Relaxed surfaces of Sc6AsSe5 (C2/m)

Miller indices refer to the conventional cell with roughly a = 6.7 Å, b = 11.6 Å, c = 6.7 Å, beta = 109.3°. A slab's termination, or an adsorbate's site, needn't be the most stable one. Unless it was free, the lattice is the bulk crystal's, which may come from another functional.

A (131) slab (4 As, 24 Sc and 20 Se atoms), relaxed in r2SCAN+rVV10:
48
Lattice="8.6247 0 0 -3.4651 10.3312 0 0 0 23.2728" pbc="T T F"
Se 2.567 0.873 7.317
As 4.314 4.319 7.274
Se 0.826 6.035 7.332
Se -2.607 7.777 7.305
Se 2.586 9.491 7.331
Se -0.84 2.592 7.43
Sc 1.826 3.495 7.745
Sc 3.461 6.811 7.744
Sc 0.01 0 7.776
Sc 5.128 1.815 7.751
Sc 6.8 5.166 7.752
Sc -0.014 8.629 7.763
Sc 4.3 4.328 10.023
Sc 2.611 0.815 10.086
Sc 0.85 6.116 10.098
Sc -2.544 7.779 10.074
Sc 2.495 9.457 10.1
Sc 7.736 2.6 10.238
As -0.024 8.621 10.344
Se 8.603 0.006 10.385
Se 5.161 1.739 10.381
Se 1.715 3.46 10.37
Se -1.731 5.188 10.383
Se 3.461 6.91 10.389
Se 2.602 0.886 12.887
As -0.86 2.601 12.929
Se 4.28 4.312 12.884
Se 0.847 6.034 12.89
Se -2.599 7.763 12.902
Se 2.58 9.484 12.892
Sc 0.004 8.623 13.035
Sc 8.595 0.077 13.187
Sc 5.246 1.765 13.173
Sc 1.66 3.444 13.199
Sc 6.891 5.107 13.175
Sc 3.44 6.894 13.249
Sc 2.571 0.892 15.497
Sc -0.87 2.593 15.51
Sc 4.28 4.412 15.529
Sc 0.94 6.057 15.521
Sc 5.915 7.728 15.528
Sc 2.613 9.408 15.522
Se -0.045 8.631 15.843
Se 5.155 1.732 15.941
Se -1.71 5.188 15.941
Se 0.014 0.019 15.956
Se 1.723 3.446 15.967
As 3.427 6.903 15.999

A (10-1) slab (4 As, 24 Sc and 20 Se atoms), relaxed in r2SCAN+rVV10:
48
Lattice="7.708 0 0 0 11.5661 0 0 0 23.274" pbc="T T F"
Se 5.766 1.907 7.313
Se 1.931 1.956 7.322
As 5.781 5.783 7.292
Se 1.931 9.61 7.322
Se 5.766 9.659 7.313
Se 1.923 5.783 7.427
Sc 3.928 3.92 7.75
Sc 3.928 7.646 7.75
Sc 0.007 0 7.768
Sc 3.837 0 7.776
Sc 7.63 3.905 7.756
Sc 7.63 7.661 7.756
Sc 5.783 5.783 10.041
Sc 1.873 1.853 10.091
Sc 5.819 1.874 10.08
Sc 1.873 9.714 10.091
Sc 5.819 9.692 10.08
Sc 1.914 5.783 10.227
Se 3.854 0 10.407
As 7.693 0 10.353
Se 3.849 3.826 10.372
Se 7.702 3.843 10.386
Se 3.849 7.74 10.372
Se 7.702 7.723 10.386
Se 1.924 1.94 12.888
Se 5.778 1.957 12.902
As 1.933 5.783 12.921
Se 5.772 5.783 12.867
Se 1.924 9.627 12.888
Se 5.778 9.609 12.902
Sc 0.004 0 13.047
Sc 3.844 0 13.233
Sc 0.046 3.931 13.183
Sc 3.807 3.909 13.194
Sc 0.046 7.636 13.183
Sc 3.807 7.657 13.194
Sc 1.997 1.878 15.518
Sc 5.699 1.863 15.524
Sc 1.911 5.783 15.506
Sc 5.789 5.783 15.498
Sc 1.997 9.688 15.518
Sc 5.699 9.703 15.524
Se 7.703 0 15.847
As 3.845 0 15.982
Se 7.695 3.827 15.952
Se 3.86 3.876 15.961
Se 3.86 7.69 15.961
Se 7.695 7.739 15.952
